Relaxed structures from a DFT study of P on Ga's site in GaP (F-43m)

They can include metastable forms and reference structures, such as a clean host or a free molecule. Learned potentials proposed many of the starting structures, and made any amorphous part.

A periodic cell (Ga127P129, charge +2), relaxed in DD-r2SCAN (10.7% exact exchange):
256
Lattice="-10.8878 10.8878 10.8878 10.8878 -10.8878 10.8878 10.8878 10.8878 -10.8878" pbc="T T T"
Ga 10.828 8.158 -8.158
Ga 8.158 10.829 -8.158
P 6.798 6.799 -6.799
P 12.247 6.829 -6.83
P 9.523 9.524 -6.783
P 6.829 12.248 -6.83
Ga 10.879 5.454 -5.454
Ga 5.453 10.88 -5.454
Ga 5.435 5.436 -5.436
Ga 8.15 8.15 -5.425
P 6.798 4.078 -4.078
P 12.247 4.094 -4.094
P 4.077 6.798 -4.078
P 9.525 6.802 -4.078
P 6.801 9.525 -4.078
P 4.093 12.247 -4.094
Ga 5.445 2.715 -2.715
Ga 10.886 2.728 -2.728
Ga 16.312 2.737 -2.737
Ga 2.714 5.445 -2.715
Ga 8.161 5.438 -2.717
Ga 13.604 5.45 -2.726
Ga 5.437 8.161 -2.717
Ga 10.884 8.164 -2.714
Ga 2.727 10.887 -2.728
Ga 8.164 10.884 -2.714
Ga 5.449 13.605 -2.727
Ga 2.737 16.312 -2.737
P 6.812 1.361 -1.361
P 12.245 1.364 -1.364
P 17.67 1.364 -1.364
P 4.058 4.058 -1.36
P 9.528 4.083 -1.361
P 14.965 4.086 -1.363
P 1.361 6.813 -1.361
P 6.794 6.794 -1.36
P 12.248 6.805 -1.36
P 4.083 9.528 -1.361
P 9.523 9.524 -1.357
P 1.364 12.245 -1.364
P 6.804 12.249 -1.36
P 4.085 14.966 -1.363
P 1.363 17.67 -1.364
P 1.294 1.295 -1.295
P -0.001 0 0
Ga 5.468 0 0
Ga 10.887 0 0
Ga 16.306 0 0
Ga 8.173 2.724 0.003
Ga 13.602 2.724 -0.003
Ga 5.434 5.434 0.008
Ga 10.887 5.444 0
Ga -0.001 5.469 0
Ga 2.723 8.173 0.003
Ga 8.159 8.16 0.001
Ga -0.001 10.888 0
Ga 5.443 10.888 0
Ga 2.723 13.602 -0.003
Ga -0.001 16.307 0
Ga 2.729 2.73 0.059
P 1.294 -1.295 1.295
P -1.296 1.295 1.295
P 6.812 -1.361 1.361
P 12.245 -1.364 1.364
P 17.67 -1.364 1.364
P 4.105 1.364 1.364
P 9.53 1.364 1.364
P 14.962 1.361 1.361
P 1.363 4.105 1.364
P 6.809 4.086 1.363
P 12.247 4.083 1.361
P -1.362 6.813 1.361
P 4.085 6.81 1.363
P 9.526 6.805 1.36
P 1.364 9.53 1.364
P 6.804 9.527 1.36
P -1.365 12.245 1.364
P 4.083 12.248 1.361
P 1.361 14.963 1.361
P -1.364 17.67 1.364
Ga 5.445 -2.715 2.715
Ga 10.886 -2.728 2.728
Ga 16.312 -2.737 2.737
Ga 8.173 0.003 2.724
Ga 13.602 -0.003 2.724
Ga 2.729 0.059 2.73
Ga 0.059 2.73 2.729
Ga 5.463 2.738 2.737
Ga 10.888 2.728 2.728
Ga 16.33 2.715 2.715
Ga -2.715 5.445 2.715
Ga 13.614 5.438 2.717
Ga 2.737 5.463 2.737
Ga 8.17 5.45 2.726
Ga 0.003 8.173 2.724
Ga 5.449 8.171 2.726
Ga 10.891 8.164 2.714
Ga -2.729 10.887 2.728
Ga 2.728 10.889 2.728
Ga 8.164 10.891 2.714
Ga -0.004 13.602 2.724
Ga 5.437 13.614 2.717
Ga -2.738 16.313 2.737
Ga 2.714 16.33 2.715
P 6.798 -4.078 4.078
P 12.247 -4.094 4.094
P 4.058 -1.36 4.058
P 9.528 -1.361 4.083
P 14.965 -1.363 4.086
P 1.363 1.364 4.105
P 6.809 1.363 4.086
P 12.247 1.361 4.083
P -1.361 4.058 4.058
P 4.089 4.089 4.089
P 9.528 4.094 4.094
P 14.977 4.078 4.078
P -4.078 6.798 4.078
P 1.362 6.81 4.086
P 6.81 6.81 4.09
P 12.25 6.802 4.078
P -1.362 9.528 4.083
P 4.093 9.528 4.094
P 9.526 9.527 4.075
P -4.094 12.248 4.094
P 1.361 12.248 4.083
P 6.801 12.25 4.078
P -1.363 14.966 4.086
P 4.077 14.977 4.078
Ga 5.435 -5.436 5.436
Ga 2.714 -2.715 5.445
Ga 8.161 -2.717 5.438
Ga 13.604 -2.726 5.45
Ga 5.434 0.008 5.434
Ga 10.887 0 5.444
Ga -2.715 2.715 5.445
Ga 13.614 2.717 5.438
Ga -5.436 5.436 5.436
Ga 0.008 5.434 5.434
Ga -2.717 8.161 5.438
Ga 2.726 8.171 5.45
Ga 8.173 8.173 5.443
Ga 0 10.888 5.444
Ga 2.716 13.614 5.438
Ga 10.879 -5.454 5.454
Ga -0.001 0 5.469
Ga 2.737 2.737 5.463
Ga 8.17 2.726 5.45
Ga 5.452 5.452 5.452
Ga 10.896 5.454 5.454
Ga -5.454 10.88 5.454
Ga 5.453 10.896 5.454
Ga -2.727 13.605 5.45
P 6.798 -6.799 6.799
P 12.247 -6.829 6.829
P 4.077 -4.078 6.798
P 9.525 -4.078 6.802
P 1.361 -1.361 6.813
P 6.794 -1.36 6.794
P 12.248 -1.36 6.805
P -1.362 1.361 6.813
P 4.085 1.363 6.81
P 9.526 1.36 6.805
P -4.078 4.078 6.798
P 1.362 4.086 6.81
P 6.81 4.09 6.81
P 12.25 4.078 6.802
P -6.799 6.799 6.799
P -1.36 6.794 6.794
P 4.089 6.81 6.81
P 9.527 6.829 6.829
P -4.079 9.525 6.802
P 1.359 9.527 6.805
P 6.829 9.528 6.829
P -6.83 12.248 6.829
P -1.36 12.249 6.805
P 4.077 12.25 6.802
Ga 10.828 -8.158 8.158
Ga 8.15 -5.425 8.15
Ga 5.437 -2.717 8.161
Ga 10.884 -2.714 8.164
Ga 2.723 0.003 8.173
Ga 8.159 0.001 8.16
Ga 0.003 2.724 8.173
Ga 5.449 2.727 8.171
Ga 10.891 2.714 8.164
Ga -2.717 5.438 8.161
Ga 8.173 5.443 8.173
Ga 2.726 5.45 8.171
Ga -5.425 8.15 8.15
Ga 0.001 8.16 8.16
Ga 5.442 8.173 8.173
Ga 10.946 8.158 8.158
Ga -8.159 10.829 8.158
Ga -2.715 10.885 8.164
Ga 2.714 10.891 8.164
Ga 8.158 10.947 8.158
P 9.523 -6.783 9.524
P 6.801 -4.078 9.525
P 4.083 -1.361 9.528
P 9.523 -1.357 9.524
P 1.364 1.364 9.53
P 6.804 1.36 9.527
P -1.362 4.083 9.528
P 4.093 4.094 9.528
P 9.526 4.075 9.527
P -4.079 6.802 9.525
P 1.359 6.805 9.527
P 6.829 6.83 9.528
P -6.783 9.524 9.524
P -1.358 9.524 9.524
P 4.075 9.527 9.527
P 9.592 9.593 9.593
Ga 8.158 -8.158 10.829
Ga -8.159 8.158 10.829
Ga 5.453 -5.454 10.88
Ga 2.728 -2.728 10.887
Ga 8.164 -2.714 10.884
Ga -0.001 0 10.888
Ga 5.443 0 10.888
Ga -2.729 2.728 10.887
Ga 2.728 2.728 10.889
Ga 8.164 2.714 10.891
Ga -0.001 5.444 10.888
Ga -5.454 5.454 10.879
Ga 5.453 5.454 10.896
Ga -2.715 8.164 10.884
Ga 2.714 8.164 10.891
Ga 8.158 8.158 10.947
P 6.829 -6.829 12.248
P 4.093 -4.094 12.247
P 1.364 -1.364 12.245
P 6.804 -1.36 12.249
P -1.365 1.364 12.245
P 4.083 1.361 12.248
P -4.094 4.094 12.247
P 1.361 4.083 12.248
P -6.83 6.829 12.248
P -1.36 6.805 12.249
P 6.802 4.078 12.25
P 4.077 6.802 12.25
Ga 5.449 -2.726 13.605
Ga 2.723 -0.003 13.602
Ga -0.004 2.724 13.602
Ga 5.437 2.717 13.614
Ga 2.716 5.438 13.614
Ga -2.727 5.45 13.605
P 4.085 -1.362 14.966
P 1.361 1.361 14.963
P -1.363 4.086 14.966
P 4.077 4.078 14.977
Ga 2.737 -2.737 16.312
Ga 0 0 16.307
Ga -2.738 2.738 16.312
Ga 2.714 2.715 16.33
P 1.363 -1.364 17.67
P -1.364 1.364 17.67

A periodic cell (Ga127P129, charge +1, net moment 1 μB), relaxed in DD-r2SCAN (10.7% exact exchange):
256
Lattice="-10.8878 10.8878 10.8878 10.8878 -10.8878 10.8878 10.8878 10.8878 -10.8878" pbc="T T T"
Ga 10.887 8.168 -8.166
Ga 8.168 10.894 -8.162
P 6.814 6.806 -6.795
P 12.249 6.808 -6.806
P 9.527 9.529 -6.804
P 6.81 12.258 -6.799
Ga 16.329 5.441 -5.444
Ga 5.441 5.45 -5.442
Ga 10.888 5.451 -5.445
Ga 8.171 8.169 -5.438
Ga 5.447 10.894 -5.441
P 6.8 4.092 -4.08
P 12.249 4.089 -4.084
P 4.081 6.808 -4.082
P 9.53 6.808 -4.079
P 6.805 9.529 -4.082
P 4.094 12.262 -4.081
Ga 5.439 2.727 -2.726
Ga 10.883 2.741 -2.726
Ga 13.611 5.449 -2.721
Ga 8.164 5.451 -2.721
Ga 5.443 8.168 -2.722
Ga 10.889 8.169 -2.719
Ga 2.728 10.895 -2.723
Ga 8.165 10.887 -2.719
Ga 5.459 13.625 -2.717
P 6.804 1.362 -1.363
P 12.246 1.377 -1.363
P 17.691 1.359 -1.359
P 4.082 4.084 -1.36
P 9.525 4.089 -1.36
P 14.97 4.084 -1.361
P 1.361 6.804 -1.363
P 6.803 6.808 -1.36
P 12.249 6.807 -1.36
P 4.083 9.53 -1.362
P 9.522 9.526 -1.357
P 6.806 12.25 -1.359
P 4.081 14.971 -1.361
P 1.358 17.692 -1.36
Ga -0.002 0.007 0.007
Ga 16.334 0.003 0.005
Ga 2.723 2.719 -0.002
Ga 8.17 2.721 -0.005
Ga 13.618 2.732 0.009
Ga 5.446 5.443 -0.002
Ga 10.888 5.449 0.002
Ga 2.723 8.165 -0.005
Ga 8.158 8.167 0.007
Ga 5.441 10.888 0.003
Ga 10.883 10.887 0.001
Ga 2.72 13.607 0.002
Ga 8.163 13.607 0.005
Ga 5.433 16.323 0.009
Ga 2.716 19.053 0.002
P 9.531 1.33 1.33
P 1.359 -1.358 1.362
P 17.694 -1.358 1.365
P -1.36 1.375 1.373
P 4.087 1.358 1.358
P 14.972 1.363 1.363
P 1.36 4.083 1.36
P 6.808 4.078 1.358
P 12.248 4.084 1.361
P 4.083 6.805 1.36
P 9.524 6.806 1.362
P 14.969 6.804 1.361
P 1.361 9.528 1.356
P 6.791 9.525 1.373
P 12.245 9.526 1.36
P 4.079 12.246 1.366
P 9.523 12.247 1.365
P 1.361 14.972 1.361
P 6.802 14.969 1.363
P -1.361 17.696 1.36
Ga 10.89 -2.724 2.729
Ga 16.347 -2.72 2.738
Ga 2.724 0 2.72
Ga 8.173 -0.008 2.718
Ga 13.614 0.003 2.725
Ga 0.004 2.737 2.738
Ga 5.447 2.718 2.719
Ga 10.892 2.706 2.707
Ga 16.335 2.726 2.726
Ga -2.718 5.45 2.723
Ga 2.73 5.435 2.712
Ga 8.165 5.441 2.72
Ga 13.61 5.446 2.725
Ga -0.005 8.17 2.704
Ga 5.428 8.162 2.738
Ga 10.885 8.167 2.722
Ga 2.716 10.884 2.723
Ga 8.159 10.885 2.726
Ga -0.005 13.615 2.717
Ga 5.44 13.606 2.726
Ga -2.721 16.338 2.72
Ga 2.72 16.331 2.725
P 12.249 -4.084 4.086
P 4.094 -1.362 4.07
P 9.529 -1.364 4.084
P 14.974 -1.358 4.085
P 1.363 1.362 4.085
P 6.81 1.356 4.074
P 12.25 1.359 4.082
P -1.357 4.115 4.115
P 4.085 4.081 4.081
P 9.528 4.071 4.07
P 14.975 4.086 4.086
P -4.084 6.807 4.083
P 1.358 6.807 4.067
P 6.803 6.803 4.085
P 12.245 6.804 4.082
P -1.375 9.54 4.051
P 4.051 9.522 4.115
P 9.524 9.526 4.084
P 1.358 12.249 4.083
P 6.795 12.243 4.089
P -1.359 14.98 4.079
P 4.079 14.966 4.087
Ga 10.883 -5.445 5.445
Ga 2.728 -2.72 5.437
Ga 8.165 -2.724 5.445
Ga 13.61 -2.718 5.445
Ga 0.002 -0.001 5.444
Ga 5.447 -0.003 5.438
Ga 10.89 0 5.445
Ga 2.726 2.719 5.442
Ga 8.168 2.718 5.438
Ga 13.612 2.724 5.444
Ga -5.444 5.45 5.449
Ga 5.446 5.439 5.442
Ga 10.886 5.437 5.437
Ga -2.759 8.225 5.408
Ga 8.166 8.163 5.444
Ga 13.602 8.166 5.443
Ga -0.059 10.924 5.408
Ga 10.884 10.882 5.45
Ga -2.74 13.636 5.427
Ga 2.716 13.609 5.449
Ga 8.159 13.606 5.447
Ga -2.715 2.726 5.452
Ga 0.041 5.464 5.462
Ga 2.701 8.124 5.462
Ga 5.439 10.88 5.452
P 12.245 -6.803 6.806
P 4.083 -4.082 6.802
P 9.522 -4.086 6.806
P 1.364 -1.362 6.801
P 6.805 -1.362 6.803
P 12.252 -1.357 6.806
P -1.359 1.36 6.808
P 4.086 1.359 6.802
P 9.527 1.36 6.803
P -4.052 4.115 6.81
P 1.37 4.084 6.818
P 6.806 4.079 6.802
P 12.247 4.082 6.802
P 4.082 6.796 6.818
P 9.527 6.801 6.801
P 14.964 6.804 6.804
P -1.35 6.917 6.817
P -4.116 9.54 6.792
P 1.248 9.515 6.817
P 6.805 9.524 6.808
P 12.245 9.523 6.809
P 4.051 12.218 6.81
P 9.524 12.248 6.806
P -1.375 12.281 6.792
P 6.791 14.959 6.807
P -0.053 8.219 8.113
Ga -2.759 10.924 8.107
Ga 10.885 -8.166 8.165
Ga 8.158 -5.451 8.165
Ga 13.609 -5.444 8.164
Ga 5.443 -2.721 8.164
Ga 10.889 -2.724 8.163
Ga 2.722 -0.001 8.162
Ga 8.171 -0.005 8.163
Ga 0.002 2.715 8.168
Ga 5.459 2.706 8.164
Ga 10.887 2.722 8.164
Ga 2.757 5.409 8.182
Ga 8.166 5.443 8.162
Ga 13.604 5.442 8.167
Ga -2.705 5.464 8.208
Ga -5.463 8.17 8.162
Ga 5.45 8.164 8.168
Ga 10.884 8.164 8.168
Ga 2.701 10.87 8.208
Ga 8.166 10.888 8.169
Ga 5.428 13.594 8.17
P -1.35 9.515 9.415
P 12.245 -9.525 9.528
P 9.524 -6.806 9.526
P 6.803 -4.084 9.524
P 4.081 -1.362 9.524
P 9.53 -1.365 9.524
P 1.362 1.359 9.528
P 6.814 1.351 9.527
P 12.249 1.363 9.524
P -1.348 4.084 9.536
P 4.108 4.058 9.538
P 9.527 4.085 9.524
P -4.099 6.807 9.525
P 6.807 6.804 9.528
P -6.811 9.528 9.528
P 4.082 9.514 9.536
P 9.527 9.531 9.531
P 1.453 6.713 9.619
Ga 8.165 -8.163 10.891
Ga 5.446 -5.442 10.889
Ga 10.888 -5.446 10.883
Ga 2.721 -2.72 10.888
Ga 8.164 -2.722 10.881
Ga 5.441 -0.001 10.882
Ga 10.888 0.001 10.881
Ga 2.726 2.712 10.892
Ga 8.167 2.725 10.882
Ga 0.015 5.409 10.923
Ga 5.453 5.44 10.892
Ga 10.885 5.444 10.888
Ga -2.705 8.124 10.868
Ga 2.757 8.15 10.923
Ga 8.166 8.17 10.889
Ga -5.444 10.884 10.882
Ga 0.041 10.87 10.868
P 9.525 -4.084 12.243
P 6.8 -1.363 12.24
P 9.529 1.366 12.24
P -6.807 6.805 12.249
P -1.348 6.796 12.249
P -4.052 9.522 12.217
P 1.37 9.514 12.249
P 6.808 -6.802 12.254
P 4.084 1.354 12.251
P 1.371 4.058 12.275
P 6.811 4.081 12.251
P 4.108 6.794 12.275
Ga 5.438 -2.717 13.605
Ga 2.715 -0.001 13.607
Ga 8.148 0.017 13.584
Ga -0.003 2.706 13.626
Ga 5.438 2.727 13.605
Ga -2.725 5.439 13.613
Ga 2.726 5.44 13.62
Ga -5.429 8.162 13.595
P 4.074 -1.363 14.966
P 1.36 1.351 14.981
P 6.798 1.367 14.965
P -1.365 4.079 14.973
P 4.084 4.081 14.978
P -4.082 6.803 14.97
Ga 5.417 0.017 16.315
Ga 2.715 2.725 16.333
P 4.074 1.366 17.695
Ga 2.714 0.001 19.054

A periodic cell (Ga127P129), relaxed in DD-r2SCAN (10.7% exact exchange):
256
Lattice="-10.8878 10.8878 10.8878 10.8878 -10.8878 10.8878 10.8878 10.8878 -10.8878" pbc="T T T"
P 12.243 6.836 -6.836
P 9.526 9.527 -6.792
P 6.835 12.243 -6.835
Ga 8.157 8.158 -5.44
P 12.248 4.093 -4.094
P 9.527 6.805 -4.084
P 14.968 6.802 -4.084
P 6.804 9.528 -4.084
P 12.249 9.524 -4.08
P 4.093 12.248 -4.094
P 9.524 12.249 -4.08
P 6.801 14.968 -4.084
Ga 5.445 2.722 -2.721
Ga 10.889 2.727 -2.728
Ga 2.721 5.445 -2.721
Ga 8.166 5.442 -2.723
Ga 13.612 5.44 -2.72
Ga 5.441 8.166 -2.723
Ga 10.888 8.164 -2.719
Ga 2.726 10.89 -2.728
Ga 8.163 10.888 -2.719
Ga 5.439 13.613 -2.72
P 6.807 1.362 -1.363
P 12.248 1.363 -1.365
P 4.112 4.113 -1.368
P 9.529 4.084 -1.363
P 14.976 4.076 -1.362
P 6.815 6.815 -1.364
P 12.251 6.802 -1.36
P 4.083 9.529 -1.363
P 9.529 9.53 -1.36
P 1.363 12.249 -1.364
P 6.801 12.251 -1.36
P 4.075 14.977 -1.362
P 1.363 1.363 -1.311
Ga 19.055 2.696 -0.061
Ga 2.695 19.056 -0.061
Ga 5.454 0.007 0.008
Ga 10.89 0.001 0.001
Ga 8.169 2.723 -0.001
Ga 13.611 2.72 -0.001
Ga 2.766 2.767 0.008
Ga 10.889 5.444 0.001
Ga 16.346 5.427 0
Ga 0.007 5.455 0.008
Ga 5.462 5.462 0.004
Ga 2.722 8.169 -0.001
Ga 8.171 8.172 0.002
Ga 13.614 8.159 0.002
Ga 0 10.89 0.001
Ga 5.443 10.889 0.001
Ga 2.719 13.611 -0.001
Ga 8.159 13.615 0.002
Ga 5.426 16.346 0
P 0.697 0.698 0.698
P 6.807 -1.364 1.362
P 12.248 -1.365 1.363
P 1.363 -1.311 1.364
P -1.312 1.363 1.364
P 4.101 1.368 1.368
P 9.527 1.36 1.36
P 14.971 1.356 1.357
P 1.367 4.101 1.368
P 6.812 4.087 1.36
P 12.25 4.081 1.36
P 4.086 6.812 1.36
P 9.529 6.806 1.361
P 1.359 9.528 1.36
P 6.805 9.529 1.361
P 12.25 9.523 1.361
P -1.365 12.249 1.363
P 4.08 12.251 1.36
P 9.522 12.251 1.361
P 1.356 14.971 1.357
Ga 5.445 -2.721 2.722
Ga 10.889 -2.729 2.727
Ga 19.055 -0.061 2.696
Ga 8.169 -0.001 2.723
Ga 13.611 -0.002 2.72
Ga 5.458 2.727 2.728
Ga 10.888 2.72 2.721
Ga 16.336 2.713 2.713
Ga -2.721 5.445 2.722
Ga 8.169 5.445 2.723
Ga 13.612 5.44 2.721
Ga 2.727 5.459 2.728
Ga -0.002 8.169 2.723
Ga 5.444 8.17 2.723
Ga 10.887 8.166 2.725
Ga -2.729 10.89 2.727
Ga 2.72 10.889 2.721
Ga 8.165 10.888 2.725
Ga -0.002 13.611 2.72
Ga 5.439 13.612 2.721
Ga 2.712 16.337 2.713
Ga -0.062 19.056 2.696
Ga 2.766 0.008 2.767
Ga 0.008 2.767 2.767
P 12.248 -4.094 4.094
P 4.112 -1.368 4.113
P 9.529 -1.363 4.084
P 14.976 -1.363 4.076
P 1.367 1.368 4.101
P 6.812 1.359 4.087
P 12.25 1.359 4.081
P -1.369 4.113 4.113
P 4.082 4.082 4.083
P 9.528 4.079 4.08
P 14.978 4.077 4.077
P 1.359 6.812 4.087
P 6.8 6.8 4.076
P 12.249 6.799 4.081
P -1.363 9.529 4.084
P 4.079 9.529 4.08
P 9.523 9.523 4.085
P -4.094 12.248 4.094
P 6.799 12.249 4.081
P 1.359 12.251 4.081
P -1.363 14.977 4.076
P 4.076 14.979 4.077
Ga 2.721 -2.721 5.445
Ga 8.166 -2.723 5.442
Ga 13.612 -2.721 5.44
Ga 10.888 0.001 5.444
Ga 16.346 0 5.427
Ga -2.721 2.722 5.445
Ga 8.169 2.722 5.445
Ga 13.612 2.721 5.44
Ga 5.442 5.443 5.443
Ga 10.882 5.443 5.443
Ga 16.33 5.442 5.443
Ga -2.724 8.166 5.442
Ga 2.722 8.17 5.445
Ga 8.156 8.156 5.443
Ga 13.597 8.164 5.449
Ga 0.001 10.889 5.444
Ga 5.442 10.883 5.443
Ga 10.884 10.885 5.449
Ga -2.721 13.613 5.44
Ga 2.72 13.612 5.44
Ga 8.163 13.598 5.449
Ga -0.001 16.346 5.427
Ga 5.442 16.33 5.442
Ga 0.007 0.007 5.455
Ga 5.462 0.004 5.463
Ga 2.727 2.728 5.459
Ga 0.003 5.462 5.463
P 12.243 -6.836 6.836
P 9.527 -4.084 6.805
P 14.968 -4.084 6.802
P 6.815 -1.365 6.816
P 12.251 -1.361 6.802
P 4.086 1.359 6.812
P 9.529 1.361 6.806
P 1.359 4.087 6.812
P 6.8 4.075 6.801
P 12.249 4.081 6.8
P -1.365 6.815 6.816
P 4.075 6.8 6.801
P 9.517 6.794 6.794
P 14.967 6.803 6.803
P -4.085 9.528 6.805
P 1.36 9.529 6.806
P 6.793 9.518 6.794
P 12.214 9.498 6.811
P -6.836 12.243 6.836
P 4.08 12.249 6.8
P 9.497 12.215 6.811
P -1.361 12.251 6.802
P -4.084 14.968 6.802
P 6.802 14.968 6.803
Ga 8.157 -5.44 8.158
Ga 5.441 -2.723 8.167
Ga 10.888 -2.719 8.164
Ga 2.722 -0.001 8.17
Ga 8.171 0.002 8.172
Ga -0.002 2.723 8.17
Ga 5.444 2.722 8.17
Ga 10.887 2.725 8.166
Ga -2.724 5.442 8.167
Ga 2.722 5.445 8.17
Ga 8.156 5.443 8.156
Ga 13.597 5.449 8.164
Ga -5.441 8.158 8.158
Ga 0.001 8.172 8.172
Ga 5.443 8.156 8.157
Ga 10.785 8.201 8.202
Ga 8.201 10.785 8.202
Ga -2.72 10.888 8.164
Ga 2.724 10.888 8.166
Ga 5.448 13.598 8.164
P 9.526 -6.792 9.527
P 6.804 -4.084 9.528
P 12.249 -4.08 9.525
P 4.083 -1.363 9.53
P 9.529 -1.361 9.53
P 1.359 1.36 9.528
P 6.806 1.361 9.53
P -1.363 4.084 9.53
P 4.079 4.079 9.529
P 9.523 4.085 9.523
P -4.085 6.805 9.528
P 1.36 6.806 9.53
P 6.793 6.793 9.518
P 12.214 6.811 9.498
P -6.793 9.527 9.527
P -1.361 9.53 9.53
P 4.084 9.523 9.523
P 6.81 12.215 9.498
P 9.61 9.611 9.611
Ga 8.201 8.201 10.786
Ga 8.163 -2.719 10.889
Ga 0 0.001 10.891
Ga 5.443 0.001 10.889
Ga 2.72 2.72 10.889
Ga 8.166 2.725 10.888
Ga 0.001 5.444 10.889
Ga 5.442 5.443 10.883
Ga 10.884 5.449 10.885
Ga -2.72 8.164 10.889
Ga 2.724 8.166 10.888
Ga 5.448 10.885 10.885
P 6.835 -6.836 12.243
P 4.093 -4.094 12.249
P 9.524 -4.08 12.25
P -4.094 4.093 12.249
P 6.799 4.081 12.25
P -6.836 6.836 12.243
P 4.08 6.799 12.25
P 9.497 6.811 12.215
P 6.81 9.498 12.215
P 6.801 -1.361 12.252
P 4.08 1.359 12.251
P 1.359 4.081 12.251
P -1.361 6.802 12.252
Ga 5.439 -2.721 13.613
Ga 2.72 -0.002 13.611
Ga -0.002 2.72 13.611
Ga 5.439 2.721 13.613
Ga -2.721 5.44 13.613
Ga 2.72 5.44 13.613
Ga 8.163 5.449 13.598
Ga 5.448 8.164 13.598
P 6.801 -4.084 14.969
P 4.075 -1.363 14.977
P 1.356 1.356 14.972
P -1.363 4.076 14.977
P 4.076 4.077 14.979
P -4.084 6.802 14.969
P 6.802 6.803 14.968
Ga 5.426 0 16.347
Ga 2.712 2.713 16.337
Ga -0.001 5.427 16.347
Ga 5.442 5.442 16.331
Ga 2.695 -0.061 19.056
Ga -0.062 2.696 19.056
